Relaxed point defects in W3Te3SSe2 (Pnnm)

Each is one defect in a periodic cell, named by the atoms that it adds and removes. Nearby atoms may have rearranged, and its site needn't be the most stable one. Unless it was free, the lattice is the bulk crystal's, which may come from another functional.

One W vacancy (S8Se16Te24W23, charge -4), relaxed in r2SCAN+rVV10:
71
Lattice="0 11.6726 0 0 5.8363 -10.1775 -13.8473 0 0" pbc="T T T"
Te -5.425 7.578 -10.176
S -2.019 7.6 -10.176
W -3.484 9.497 -10.174
S -11.814 15.751 -10.168
Te -8.449 15.824 -10.172
W -10.361 10.972 -8.552
W -10.387 4.972 -8.451
W -3.466 6.64 -8.514
Te -12.271 6.929 -8.51
Se -8.898 6.994 -8.457
Se -5.062 10.511 -8.458
Te -1.569 10.502 -8.508
W -3.468 12.467 -8.532
Te -12.268 12.883 -8.509
Se -8.764 12.892 -8.45
Te -1.564 16.348 -8.505
Se -5.062 16.354 -8.46
Se -11.948 9.861 -6.881
Se -12.018 4.058 -6.756
Te -5.351 7.586 -6.772
Se -1.84 7.596 -6.811
W -3.443 9.551 -6.753
Te -8.574 9.857 -6.831
Te -5.325 13.42 -6.764
Se -1.867 13.434 -6.809
W -3.447 15.404 -6.751
Te -8.503 4.078 -6.722
W -10.407 7.835 -6.691
W -10.403 13.793 -6.735
S -4.893 4.685 -5.086
Te -1.496 4.663 -5.089
W -10.413 5.075 -5.056
W -3.432 6.584 -5.107
Te -12.366 6.976 -5.057
S -4.892 10.519 -5.088
Te -1.498 10.497 -5.089
W -10.428 10.916 -5.116
W -3.432 12.421 -5.076
Te -12.368 12.822 -5.093
S -8.935 12.786 -5.142
S -8.934 6.96 -5.044
W -10.395 2.048 -3.505
Te -8.52 9.931 -3.455
W -3.446 3.71 -3.431
Te -8.545 4.046 -3.359
Te -5.328 7.587 -3.419
Se -1.864 7.597 -3.372
W -10.397 7.965 -3.424
W -3.443 9.565 -3.421
Se -12.006 9.906 -3.4
Te -5.35 13.417 -3.406
Se -1.842 13.431 -3.364
Se -11.939 4.049 -3.303
Te -12.314 1.133 -1.686
Se -8.969 1.21 -1.674
Se -5.058 4.672 -1.718
Te -1.575 4.665 -1.673
W -10.346 5.17 -1.654
W -3.471 6.637 -1.655
Te -12.281 7.058 -1.667
Se -8.739 7.073 -1.732
Se -5.064 10.52 -1.715
Te -1.558 10.515 -1.671
W -10.389 10.82 -1.694
W -3.465 12.475 -1.664
S -11.598 4.057 -0.032
Te -8.336 4.228 -0.013
Te -5.424 7.577 -0.003
S -2.017 7.608 -0.002
W -10.346 8.035 -0.005
W -3.486 9.502 -0.005

One W vacancy (S8Se16Te24W23, charge -2, atomic moments summing to 1.5 μB), relaxed in r2SCAN+rVV10:
71
Lattice="0 11.6726 0 0 5.8363 -10.1775 -13.8473 0 0" pbc="T T T"
W -10.344 13.865 -10.162
Te -8.429 15.799 -10.175
W -10.361 11.016 -8.573
W -10.397 4.955 -8.507
W -3.468 6.638 -8.52
Te -12.282 6.925 -8.544
Se -8.957 7.019 -8.509
Se -5.058 10.511 -8.461
Te -1.576 10.503 -8.508
W -3.47 12.471 -8.524
Te -12.283 12.9 -8.497
Te -1.58 16.339 -8.506
Se -5.061 16.351 -8.463
Se -8.746 12.908 -8.432
Se -11.925 9.863 -6.897
Se -12.008 4.069 -6.765
Te -5.343 7.582 -6.771
Se -1.855 7.595 -6.809
W -3.447 9.553 -6.755
Te -8.578 9.86 -6.847
Te -5.331 13.421 -6.763
Se -1.863 13.433 -6.806
W -3.45 15.396 -6.752
Te -8.516 4.093 -6.731
W -10.396 7.815 -6.705
W -10.404 13.798 -6.726
S -4.897 4.683 -5.088
Te -1.505 4.658 -5.089
W -3.435 6.58 -5.097
Te -12.371 6.98 -5.068
S -4.895 10.518 -5.093
Te -1.505 10.494 -5.094
W -10.427 10.914 -5.108
W -3.434 12.417 -5.087
Te -12.364 12.821 -5.069
S -8.94 12.788 -5.121
W -10.415 5.081 -5.048
S -8.937 6.96 -5.044
W -10.385 2.048 -3.459
W -3.447 3.716 -3.431
Te -8.519 4.043 -3.372
Te -5.331 7.584 -3.418
Se -1.862 7.597 -3.373
W -10.404 7.976 -3.439
W -3.448 9.559 -3.429
Se -12.006 9.915 -3.391
Te -8.513 9.938 -3.448
Te -5.34 13.417 -3.41
Se -1.855 13.43 -3.368
Se -11.946 4.04 -3.31
Se -5.056 4.675 -1.719
Te -1.578 4.667 -1.674
W -10.334 5.133 -1.671
W -3.469 6.637 -1.66
Te -12.257 7.037 -1.665
Se -8.757 7.067 -1.738
Se -5.061 10.517 -1.716
Te -1.578 10.505 -1.674
W -10.38 10.81 -1.665
W -3.467 12.476 -1.659
Te -12.261 1.145 -1.604
Se -8.938 1.208 -1.647
Te -5.419 1.742 -0.001
S -2.018 1.765 0.001
W -3.483 3.661 -0.002
S -11.623 4.088 -0.006
Te -8.317 4.269 -0.007
Te -5.417 7.574 -0.003
S -2.018 7.602 -0.001
W -3.485 9.495 -0.004
S -11.837 9.881 -0.006

One W vacancy (S8Se16Te24W23, charge -3, atomic moments summing to 0.9 μB), relaxed in r2SCAN+rVV10:
71
Lattice="0 11.6726 0 0 5.8363 -10.1775 -13.8473 0 0" pbc="T T T"
Te -5.418 7.579 -10.176
S -2.016 7.602 -10.175
W -3.481 9.498 -10.175
W -10.346 13.868 -10.171
S -11.836 15.731 -10.174
Te -8.437 15.814 -10.176
W -10.361 11.007 -8.565
W -10.392 4.971 -8.499
W -3.464 6.64 -8.514
Te -12.274 6.933 -8.526
Se -8.891 7.004 -8.469
Se -5.057 10.512 -8.458
Te -1.571 10.504 -8.507
W -3.467 12.471 -8.528
Te -12.285 12.895 -8.507
Te -1.567 16.346 -8.505
Se -5.059 16.355 -8.461
Se -8.747 12.902 -8.444
Se -11.93 9.852 -6.893
Se -12.003 4.067 -6.765
Te -5.344 7.585 -6.771
Se -1.841 7.596 -6.809
W -3.441 9.552 -6.753
Te -8.589 9.848 -6.841
Te -5.325 13.422 -6.763
Se -1.863 13.435 -6.808
W -3.446 15.401 -6.751
Te -8.517 4.087 -6.734
W -10.403 7.799 -6.697
W -10.403 13.786 -6.74
S -4.893 4.686 -5.087
Te -1.499 4.66 -5.089
W -3.43 6.583 -5.102
Te -12.369 6.976 -5.051
S -4.89 10.519 -5.089
Te -1.499 10.496 -5.089
W -10.434 10.92 -5.114
W -3.431 12.42 -5.08
Te -12.377 12.819 -5.092
S -8.931 12.779 -5.144
W -10.412 5.082 -5.046
S -8.928 6.958 -5.039
W -10.392 2.017 -3.492
W -3.445 3.714 -3.432
Te -8.538 4.034 -3.363
Te -5.326 7.588 -3.418
Se -1.861 7.597 -3.372
W -10.399 7.961 -3.428
W -3.442 9.564 -3.423
Se -12.002 9.91 -3.391
Te -8.528 9.937 -3.447
Te -5.343 13.417 -3.406
Se -1.846 13.432 -3.366
Se -11.932 4.034 -3.302
Te -12.338 1.127 -1.689
Se -5.054 4.674 -1.718
Te -1.575 4.666 -1.673
W -10.343 5.16 -1.655
W -3.467 6.639 -1.657
Te -12.274 7.05 -1.664
Se -8.744 7.07 -1.731
Se -5.06 10.52 -1.715
Te -1.562 10.512 -1.67
W -10.394 10.825 -1.662
W -3.462 12.475 -1.661
Se -8.985 1.23 -1.65
S -11.632 4.084 -0.016
Te -8.331 4.247 -0.005
Te -5.417 7.578 -0.003
S -2.016 7.608 -0.001
W -3.484 9.502 -0.004

One W vacancy (S8Se16Te24W23, charge -1, atomic moments summing to 0.7 μB), relaxed in r2SCAN+rVV10:
71
Lattice="0 11.6726 0 0 5.8363 -10.1775 -13.8473 0 0" pbc="T T T"
S -2.016 7.6 -10.175
W -10.342 13.86 -10.15
Te -12.249 6.947 -8.568
W -10.344 11.029 -8.594
W -10.383 4.96 -8.512
W -3.467 6.638 -8.519
Se -8.897 7.003 -8.459
Se -5.057 10.511 -8.464
Te -1.578 10.502 -8.507
W -3.467 12.472 -8.522
Te -12.291 12.897 -8.5
Te -1.582 16.339 -8.505
Se -5.06 16.35 -8.463
Se -8.729 12.915 -8.431
Se -11.902 9.864 -6.909
Se -12.001 4.075 -6.779
Te -5.34 7.581 -6.77
Se -1.856 7.595 -6.808
W -3.448 9.553 -6.756
Te -8.571 9.87 -6.845
Te -5.329 13.419 -6.763
Se -1.862 13.433 -6.805
W -3.451 15.394 -6.752
Te -8.509 4.093 -6.726
W -10.374 7.805 -6.698
W -10.401 13.798 -6.74
S -4.896 4.682 -5.087
Te -1.51 4.658 -5.091
W -3.435 6.58 -5.096
Te -12.369 6.986 -5.076
S -4.894 10.517 -5.092
Te -1.506 10.492 -5.094
W -10.424 10.914 -5.102
W -3.433 12.415 -5.088
Te -12.361 12.82 -5.074
S -8.954 12.8 -5.105
W -10.419 5.076 -5.046
S -8.928 6.949 -5.032
W -10.404 2.07 -3.433
W -3.446 3.716 -3.43
Te -8.517 4.048 -3.374
Te -5.33 7.583 -3.416
Se -1.861 7.596 -3.374
W -10.4 7.967 -3.437
W -3.448 9.557 -3.43
Se -12.001 9.916 -3.388
Te -8.506 9.933 -3.446
Te -5.334 13.415 -3.409
Se -1.854 13.43 -3.37
Se -11.989 4.048 -3.337
Se -5.053 4.675 -1.718
Te -1.577 4.666 -1.674
W -10.373 5.093 -1.704
W -3.466 6.636 -1.66
Te -12.253 7.043 -1.665
Se -8.776 7.028 -1.722
Se -5.057 10.516 -1.716
Te -1.579 10.501 -1.675
W -10.376 10.848 -1.671
W -3.462 12.474 -1.659
Te -12.311 1.137 -1.612
Se -8.97 1.245 -1.614
Te -5.412 1.741 -0.002
W -3.48 3.66 -0.003
S -11.671 4.118 -0.02
Te -8.356 4.213 0
Te -5.41 7.574 -0.004
S -2.017 7.602 -0.001
W -3.483 9.495 -0.004
S -11.82 9.892 -0.009
Te -8.423 9.961 -0.004

One interstitial S atom (S9Se16Te24W24, charge -2), relaxed in r2SCAN+rVV10:
73
Lattice="0 11.6726 0 0 5.8363 -10.1775 -13.8473 0 0" pbc="T T T"
W -10.297 8.023 -10.175
S -11.75 9.922 -10.175
Te -8.372 9.948 -10.173
W -10.252 13.845 -10.168
S -11.661 15.74 -10.174
Te -8.334 15.777 -10.169
W -10.267 5.057 -8.511
W -3.586 6.618 -8.524
Te -12.166 7.036 -8.452
Se -8.698 7.025 -8.457
Se -5.146 10.514 -8.468
Te -1.676 10.487 -8.508
W -10.299 10.878 -8.505
W -3.547 12.467 -8.52
Se -8.7 12.831 -8.457
Te -12.175 12.857 -8.498
Se -5.155 16.322 -8.465
Te -1.688 16.316 -8.455
Se -11.89 4.105 -6.807
Te -5.429 7.568 -6.762
Se -1.962 7.572 -6.818
W -3.546 9.54 -6.763
Se -11.893 9.912 -6.794
Te -8.405 9.964 -6.76
Te -5.446 13.378 -6.773
Se -1.955 13.435 -6.803
W -10.305 13.809 -6.753
Te -8.423 4.108 -6.745
W -10.245 7.991 -6.701
W -3.606 15.354 -6.716
Te -1.62 4.64 -5.101
S -5.009 4.675 -5.062
W -10.317 5.118 -5.07
W -3.534 6.563 -5.085
Te -12.234 7.039 -5.087
S -8.836 7.002 -5.053
S -5.013 10.511 -5.126
Te -1.615 10.474 -5.094
W -10.315 10.95 -5.095
W -3.532 12.396 -5.109
S -8.839 12.838 -5.118
Te -12.229 12.873 -5.078
W -10.242 2.159 -3.464
W -3.604 9.522 -3.479
W -3.544 3.705 -3.426
Se -11.893 4.078 -3.377
Te -8.402 4.135 -3.407
Te -5.444 7.548 -3.42
Se -1.955 7.601 -3.386
W -10.303 7.973 -3.417
Se -11.886 9.941 -3.362
Te -8.421 9.945 -3.418
Te -5.426 13.405 -3.435
Se -1.959 13.409 -3.373
Te -12.16 1.197 -1.725
Se -8.694 1.191 -1.715
Se -5.148 4.682 -1.723
Te -1.674 4.656 -1.681
W -10.301 5.046 -1.66
W -3.549 6.635 -1.674
Te -12.172 7.026 -1.671
Se -8.703 6.999 -1.711
Se -5.15 10.488 -1.723
Te -1.683 10.477 -1.728
W -10.262 10.895 -1.655
W -3.582 12.457 -1.669
S -0.001 0.004 -0.001
Te -5.515 1.736 -0.009
S -2.189 1.774 -0.005
W -3.597 3.668 -0.012
Te -5.477 7.565 -0.007
S -2.098 7.591 -0.005
W -3.551 9.49 -0.004

One interstitial S atom (S9Se16Te24W24, charge -1, atomic moments summing to 0.8 μB), relaxed in r2SCAN+rVV10:
73
Lattice="0 11.6726 0 0 5.8363 -10.1775 -13.8473 0 0" pbc="T T T"
Te -8.356 9.931 -10.152
W -10.28 8.007 -10.129
S -11.735 9.905 -10.144
W -10.23 13.818 -10.14
S -11.646 15.707 -10.138
Te -8.321 15.758 -10.144
W -3.597 6.661 -8.552
W -10.248 5.039 -8.481
Se -5.163 10.543 -8.488
Te -1.695 10.509 -8.534
W -10.279 10.864 -8.483
W -3.559 12.496 -8.54
Te -12.158 12.836 -8.474
Se -5.146 16.348 -8.491
Te -1.7 16.364 -8.527
Te -12.125 7.03 -8.39
Se -8.671 7.005 -8.427
Se -8.678 12.814 -8.425
Se -11.879 4.084 -6.786
Te -5.447 7.587 -6.787
Se -1.975 7.6 -6.839
W -3.564 9.561 -6.785
Se -11.87 9.898 -6.766
Te -5.443 13.42 -6.791
Se -1.952 13.446 -6.823
W -3.578 15.38 -6.752
Te -8.406 4.088 -6.721
W -10.223 7.971 -6.671
Te -8.388 9.954 -6.731
W -10.292 13.79 -6.726
S -5.034 10.538 -5.154
S -5.013 4.683 -5.105
Te -1.617 4.663 -5.115
W -10.307 5.096 -5.051
W -3.547 6.578 -5.119
Te -12.22 7.023 -5.059
Te -1.629 10.49 -5.121
W -10.301 10.935 -5.061
W -3.542 12.417 -5.129
Te -12.232 12.849 -5.064
S -8.836 12.83 -5.074
S -8.814 6.975 -5.026
W -3.557 3.723 -3.454
W -3.625 9.542 -3.509
Te -5.443 13.424 -3.458
W -10.27 2.133 -3.428
Se -11.896 4.068 -3.356
Te -8.406 4.094 -3.388
Te -5.461 7.559 -3.449
Se -1.979 7.616 -3.413
W -10.284 7.952 -3.395
Te -8.401 9.926 -3.393
Se -1.97 13.429 -3.393
Se -11.874 9.913 -3.341
Se -5.171 4.7 -1.755
Se -5.177 10.508 -1.752
Te -1.723 10.483 -1.789
Te -12.148 1.149 -1.653
Se -8.702 1.166 -1.688
Te -1.691 4.677 -1.705
W -3.571 6.65 -1.697
Se -8.686 6.97 -1.692
W -3.601 12.475 -1.698
W -10.29 5.017 -1.639
Te -12.154 7.005 -1.646
W -10.251 10.852 -1.627
W -3.568 9.506 -0.05
S -0.001 0.003 -0.001
Te -5.528 1.755 -0.036
S -2.203 1.806 -0.042
W -3.619 3.696 -0.039
Te -5.493 7.583 -0.027
S -2.114 7.608 -0.036

One interstitial Se atom (S8Se17Te24W24, charge -2), relaxed in r2SCAN+rVV10:
73
Lattice="0 11.6726 0 0 5.8363 -10.1775 -13.8473 0 0" pbc="T T T"
S -11.73 9.945 -10.175
Te -8.346 9.985 -10.174
W -10.235 13.872 -10.168
S -11.617 15.777 -10.175
Te -8.312 15.8 -10.172
W -10.231 5.087 -8.507
W -3.622 6.588 -8.517
Se -5.158 10.486 -8.468
Te -1.689 10.461 -8.51
W -10.282 10.905 -8.507
W -3.564 12.441 -8.52
Te -12.163 12.882 -8.5
Se -8.688 12.859 -8.458
Se -5.183 16.288 -8.452
Te -12.112 7.088 -8.436
Se -8.67 7.06 -8.446
Te -1.741 16.267 -8.439
Se -11.871 4.138 -6.817
Te -5.452 7.547 -6.755
Se -1.98 7.538 -6.825
W -3.558 9.511 -6.764
Se -11.875 9.943 -6.79
Te -8.386 10 -6.758
Te -5.466 13.344 -6.77
Se -1.973 13.404 -6.798
W -10.291 13.838 -6.758
Te -8.399 4.13 -6.742
W -10.218 8.029 -6.684
W -3.633 15.316 -6.699
S -5.026 4.648 -5.051
Te -1.633 4.611 -5.095
W -10.299 5.147 -5.074
W -3.551 6.534 -5.086
Te -12.221 7.065 -5.083
Te -1.627 10.447 -5.095
S -5.031 10.484 -5.135
W -10.298 10.979 -5.093
W -3.549 12.366 -5.106
Te -12.215 12.901 -5.085
S -8.822 12.865 -5.129
S -8.818 7.029 -5.044
W -10.214 2.197 -3.482
W -3.63 9.484 -3.495
W -3.558 3.675 -3.422
Se -11.875 4.109 -3.382
Te -8.383 4.17 -3.41
Te -5.463 7.514 -3.421
Se -1.973 7.57 -3.389
W -10.291 8.001 -3.415
Se -11.869 9.975 -3.354
Te -8.397 9.967 -3.424
Te -5.449 13.383 -3.438
Se -1.977 13.375 -3.363
Te -12.106 1.249 -1.743
Se -8.665 1.225 -1.728
Te -1.687 4.631 -1.68
Se -5.161 4.654 -1.722
W -10.284 5.072 -1.66
W -3.567 6.609 -1.672
Se -8.691 7.027 -1.712
Te -12.161 7.051 -1.669
Te -1.736 10.426 -1.742
Se -5.179 10.452 -1.734
W -10.227 10.925 -1.662
W -3.618 12.426 -1.672
Se -0.001 0.005 -0.001
Te -5.537 1.713 -0.007
S -2.233 1.736 -0.005
W -10.257 2.225 0
W -3.615 3.642 -0.012
Te -5.503 7.53 -0.006
S -2.119 7.568 -0.004
W -3.591 9.453 -0.002

One interstitial Se atom (S8Se17Te24W24, charge -1, atomic moments summing to 0.8 μB), relaxed in r2SCAN+rVV10:
73
Lattice="0 11.6726 0 0 5.8363 -10.1775 -13.8473 0 0" pbc="T T T"
W -10.235 8.046 -10.126
S -11.705 9.931 -10.142
Te -8.324 9.969 -10.149
W -10.202 13.848 -10.138
S -11.597 15.746 -10.134
Te -8.282 15.783 -10.142
W -3.641 6.631 -8.552
W -10.204 5.07 -8.476
Se -5.185 10.512 -8.491
Te -1.718 10.48 -8.538
W -10.253 10.892 -8.48
W -3.586 12.467 -8.542
Te -12.135 12.864 -8.474
Se -5.182 16.312 -8.484
Te -1.765 16.31 -8.509
Se -8.634 7.041 -8.416
Te -12.067 7.078 -8.374
Se -8.656 12.843 -8.423
Se -11.849 4.121 -6.79
Te -5.475 7.561 -6.784
Se -2.003 7.563 -6.848
W -3.588 9.53 -6.789
Se -11.843 9.931 -6.76
Te -5.474 13.381 -6.792
Se -1.981 13.411 -6.821
Te -8.378 4.113 -6.715
W -10.188 8.012 -6.655
Te -8.361 9.992 -6.726
W -10.269 13.821 -6.726
W -3.614 15.34 -6.739
S -5.062 10.507 -5.164
Te -1.64 4.631 -5.113
S -5.041 4.653 -5.098
W -3.574 6.545 -5.121
Te -12.194 7.055 -5.054
Te -1.654 10.458 -5.125
W -10.275 10.968 -5.058
W -3.57 12.384 -5.13
Te -12.209 12.882 -5.066
S -8.808 12.861 -5.082
W -10.278 5.129 -5.05
S -8.786 7.006 -5.016
W -3.58 3.693 -3.453
Te -5.488 7.521 -3.454
W -3.661 9.502 -3.524
Te -5.471 13.399 -3.464
W -10.234 2.173 -3.441
Se -11.868 4.102 -3.359
Te -8.374 4.132 -3.388
Se -2.005 7.583 -3.42
W -10.261 7.983 -3.39
Te -8.373 9.952 -3.395
Se -1.999 13.393 -3.39
Se -11.845 9.95 -3.331
Se -5.193 4.67 -1.757
Te -1.781 10.436 -1.805
Se -5.215 10.472 -1.763
Te -12.084 1.204 -1.67
Se -8.667 1.202 -1.695
Te -1.714 4.65 -1.706
W -3.596 6.622 -1.7
Se -8.664 7.001 -1.688
W -3.645 12.444 -1.704
W -10.262 5.046 -1.637
Te -12.13 7.033 -1.642
W -10.208 10.883 -1.628
W -3.614 9.467 -0.053
Se -0.001 0.002 -0.001
Te -5.567 1.731 -0.038
S -2.252 1.768 -0.045
W -3.647 3.666 -0.042
Te -5.525 7.544 -0.031
S -2.144 7.582 -0.037

One interstitial Te atom (S8Se16Te25W24, charge -2), relaxed in r2SCAN+rVV10:
73
Lattice="0 11.6726 0 0 5.8363 -10.1775 -13.8473 0 0" pbc="T T T"
Te -6.921 5.834 -10.151
S -1.77 7.756 -10.172
W -10.589 7.899 -10.167
Te -5.094 7.885 -10.161
W -3.166 9.719 -10.172
S -12.028 9.801 -10.168
Te -8.622 9.78 -10.167
S -1.815 13.544 -10.169
W -10.679 13.625 -10.17
Te -5.221 13.567 -10.168
W -3.254 15.447 -10.173
S -12.074 15.589 -10.167
W -10.614 4.886 -8.504
W -3.222 6.783 -8.507
Te -12.448 6.909 -8.47
Se -4.866 10.649 -8.487
Te -1.376 10.649 -8.45
W -10.566 10.739 -8.499
W -3.28 12.602 -8.503
Se -8.982 12.691 -8.484
Te -1.393 16.432 -8.474
Se -9.066 6.874 -8.427
Te -12.47 12.698 -8.439
Se -4.776 16.474 -8.43
Se -12.17 3.94 -6.769
Te -8.675 3.985 -6.798
Te -5.16 7.688 -6.802
Se -1.672 7.734 -6.771
W -3.288 9.678 -6.76
Se -12.164 9.811 -6.768
Te -8.675 9.807 -6.753
Te -5.171 13.533 -6.756
Se -1.683 13.535 -6.769
W -10.552 13.676 -6.756
W -10.6 7.864 -6.701
W -3.251 15.482 -6.71
S -4.735 4.789 -5.077
Te -1.366 4.763 -5.065
W -10.564 4.979 -5.091
W -3.278 6.694 -5.093
Te -12.482 6.901 -5.063
S -9.11 6.884 -5.075
S -4.736 10.625 -5.084
Te -1.363 10.606 -5.094
W -10.566 10.813 -5.068
W -3.28 12.529 -5.072
Te -12.477 12.744 -5.091
S -9.108 12.719 -5.082
W -3.247 9.649 -3.455
W -10.589 2.022 -3.445
W -3.293 3.836 -3.4
Se -12.156 3.972 -3.39
Te -8.674 3.976 -3.403
Te -5.167 7.701 -3.407
Se -1.684 7.698 -3.391
W -10.556 7.828 -3.395
Se -12.169 9.775 -3.387
Te -8.685 9.819 -3.358
Te -5.167 13.524 -3.363
Se -1.678 13.568 -3.389
Se -9.058 1.035 -1.725
Te -12.451 1.078 -1.685
Se -4.866 4.818 -1.675
Te -1.373 4.811 -1.719
W -10.563 4.91 -1.655
W -3.279 6.767 -1.657
Te -12.471 6.86 -1.709
Se -8.975 6.86 -1.672
Se -4.786 10.635 -1.729
Te -1.395 10.599 -1.69
W -10.62 10.731 -1.651
W -3.233 12.619 -1.653
Te -8.752 9.622 -0.002

One interstitial Te atom (S8Se16Te25W24, charge -1, atomic moments summing to 0.8 μB), relaxed in r2SCAN+rVV10:
73
Lattice="0 11.6726 0 0 5.8363 -10.1775 -13.8473 0 0" pbc="T T T"
Te -6.923 5.836 -10.17
S -1.815 7.724 -10.173
Te -5.091 7.821 -10.172
W -10.569 7.939 -10.162
S -11.999 9.841 -10.164
Te -8.594 9.809 -10.163
Te -5.25 13.536 -10.171
S -1.845 13.504 -10.171
W -10.618 13.655 -10.156
W -3.276 15.406 -10.174
Te -8.754 15.523 -10.167
S -12.03 15.62 -10.163
W -10.597 4.935 -8.483
W -3.244 6.734 -8.494
Te -12.435 6.948 -8.466
Se -4.901 10.62 -8.475
Te -1.414 10.614 -8.461
W -10.533 10.775 -8.498
W -3.312 12.569 -8.506
Se -8.94 12.719 -8.464
Te -1.408 16.395 -8.476
Se -9.052 6.922 -8.409
Te -12.436 12.728 -8.446
Se -4.795 16.423 -8.421
Se -12.146 3.972 -6.762
Te -8.658 4.019 -6.786
Te -5.185 7.651 -6.797
Se -1.699 7.7 -6.77
W -3.316 9.643 -6.757
Se -12.138 9.851 -6.77
Te -5.19 13.504 -6.755
Se -1.706 13.497 -6.778
W -10.528 13.705 -6.75
W -10.582 7.9 -6.691
Te -8.656 9.836 -6.746
W -3.268 15.446 -6.708
Te -1.382 4.74 -5.064
S -4.758 4.755 -5.08
W -10.542 5.011 -5.081
W -3.302 6.661 -5.093
Te -12.466 6.926 -5.054
S -9.086 6.916 -5.074
S -4.758 10.592 -5.083
Te -1.378 10.581 -5.104
W -10.542 10.848 -5.066
W -3.301 12.497 -5.077
Te -12.46 12.769 -5.093
S -9.086 12.754 -5.078
W -3.262 9.608 -3.467
W -10.576 2.063 -3.45
W -3.316 3.805 -3.407
Se -12.137 4.012 -3.38
Te -8.653 4.005 -3.403
Te -5.189 7.672 -3.413
Se -1.706 7.657 -3.388
W -10.529 7.865 -3.401
Se -12.145 9.808 -3.388
Te -8.661 9.858 -3.362
Te -5.184 13.489 -3.373
Se -1.698 13.537 -3.397
Te -12.437 1.114 -1.682
Se -9.05 1.086 -1.737
Se -4.904 4.79 -1.694
Te -1.407 4.781 -1.711
W -10.532 4.94 -1.651
W -3.311 6.733 -1.66
Te -12.43 6.894 -1.698
Se -8.943 6.888 -1.683
Se -4.793 10.586 -1.75
Te -1.408 10.56 -1.692
W -10.601 10.775 -1.665
W -3.247 12.573 -1.675
W -3.226 3.854 -0.003

One interstitial W atom (S8Se16Te24W25, charge +4), relaxed in r2SCAN+rVV10:
73
Lattice="0 11.6726 0 0 5.8363 -10.1775 -13.8473 0 0" pbc="T T T"
S -11.826 9.905 -10.136
Te -8.431 9.932 -10.131
W -10.374 13.833 -10.142
S -11.821 15.727 -10.127
Te -8.433 15.743 -10.138
W -0.836 7.539 -8.703
W -3.439 12.404 -8.577
Te -1.438 16.433 -8.579
W -10.356 4.954 -8.46
W -3.465 6.667 -8.547
Te -1.414 10.365 -8.544
Se -5.09 10.5 -8.509
W -10.386 10.835 -8.46
Te -12.256 12.822 -8.45
Se -5.016 16.357 -8.51
Te -12.113 6.993 -8.436
Se -8.811 6.982 -8.411
Se -8.809 12.817 -8.413
Te -5.287 13.432 -6.859
Se -1.857 13.418 -6.874
Se -11.985 4.062 -6.752
Te -5.326 7.584 -6.785
W -3.459 9.613 -6.796
W -3.391 15.438 -6.819
Te -8.494 4.063 -6.701
Se -11.981 9.912 -6.736
Te -8.49 9.931 -6.698
W -10.403 13.785 -6.684
Se -1.921 7.657 -6.597
W -10.364 7.977 -6.635
S -4.911 4.614 -5.164
W -3.437 12.404 -5.152
Te -1.471 4.634 -5.11
W -10.406 5.102 -5.051
W -3.468 6.489 -5.054
S -4.907 10.515 -5.135
Te -1.498 10.507 -5.108
Te -12.334 7.012 -5.019
S -8.923 6.986 -5.009
W -10.413 10.929 -5.032
Te -12.341 12.84 -5.032
S -8.951 12.823 -5.031
W -3.453 3.689 -3.493
W -3.464 9.517 -3.473
Te -5.4 13.416 -3.537
Se -1.864 13.41 -3.468
W -10.402 2.103 -3.364
Te -8.521 4.079 -3.363
Te -5.377 7.55 -3.438
Se -1.868 7.567 -3.381
W -10.394 7.934 -3.356
Se -11.976 4.076 -3.34
Se -11.977 9.907 -3.316
Te -8.523 9.92 -3.349
W -3.536 12.366 -1.869
Se -5.068 4.665 -1.766
Se -5.099 10.429 -1.757
Te -1.569 10.469 -1.768
Se -8.769 1.152 -1.679
Te -1.573 4.665 -1.739
W -3.47 6.619 -1.705
Se -8.781 6.983 -1.66
Te -12.295 1.175 -1.63
W -10.386 5.036 -1.616
Te -12.281 6.994 -1.625
W -10.391 10.892 -1.6
S -2.213 1.742 -0.291
Te -5.402 1.719 -0.085
W -3.493 3.704 -0.056
W -10.343 2.189 -0.001
Te -5.371 7.576 -0.018
S -2.023 7.575 -0.041
W -3.435 9.517 -0.045

One interstitial W atom (S8Se16Te24W25, charge +2), relaxed in r2SCAN+rVV10:
73
Lattice="0 11.6726 0 0 5.8363 -10.1775 -13.8473 0 0" pbc="T T T"
Te -5.31 7.418 -10.166
S -1.949 7.365 -10.166
W -10.492 8.191 -10.17
W -0.003 8.755 -10.168
W -3.355 9.317 -10.165
S -11.899 10.142 -10.17
Te -8.537 10.091 -10.172
Te -5.324 13.217 -10.169
S -1.911 13.26 -10.169
W -10.453 14.038 -10.167
W -3.394 15.142 -10.168
S -11.936 15.919 -10.167
Te -8.523 15.963 -10.169
W -10.478 5.229 -8.542
W -3.397 6.445 -8.486
Se -8.901 7.194 -8.468
Se -4.946 10.313 -8.461
W -10.449 11.063 -8.49
W -3.368 12.277 -8.544
Te -12.341 13.026 -8.494
Se -8.857 13.025 -8.465
Se -4.99 16.155 -8.459
Te -1.509 16.154 -8.49
Te -12.396 7.213 -8.432
Te -1.44 10.3 -8.433
Se -12.038 4.259 -6.801
Te -8.588 4.279 -6.778
Se -1.8 7.388 -6.771
Se -12.051 10.12 -6.778
Te -5.256 13.225 -6.78
Se -1.811 13.25 -6.796
Te -5.277 7.407 -6.742
W -10.481 8.16 -6.73
W -3.361 9.351 -6.732
Te -8.571 10.103 -6.749
W -10.465 13.965 -6.75
W -3.384 15.213 -6.749
S -4.831 4.487 -5.078
Te -1.439 4.477 -5.099
W -10.472 5.288 -5.086
W -3.375 6.383 -5.071
Te -12.408 7.194 -5.06
S -9.016 7.184 -5.081
S -4.825 10.323 -5.08
Te -1.44 10.313 -5.056
W -10.477 11.122 -5.073
W -3.371 12.221 -5.084
Te -12.407 13.03 -5.104
S -9.022 13.02 -5.078
W -10.487 2.321 -3.428
W -3.365 3.51 -3.43
Se -12.048 4.283 -3.388
Te -8.569 4.263 -3.417
Te -5.259 7.393 -3.38
Se -1.807 7.413 -3.358
W -10.464 8.132 -3.411
W -3.382 9.377 -3.41
Se -12.039 10.094 -3.362
Te -8.591 10.12 -3.378
Te -5.278 13.24 -3.409
Se -1.794 13.224 -3.382
Te -12.406 1.374 -1.725
Se -8.903 1.359 -1.698
Se -4.945 4.477 -1.692
Te -1.452 4.458 -1.726
W -10.45 5.224 -1.673
Te -12.338 7.188 -1.669
Se -8.858 7.188 -1.7
Se -4.989 10.319 -1.694
Te -1.508 10.319 -1.664
W -3.398 12.282 -1.67
W -3.368 6.443 -1.618
W -10.48 11.066 -1.616
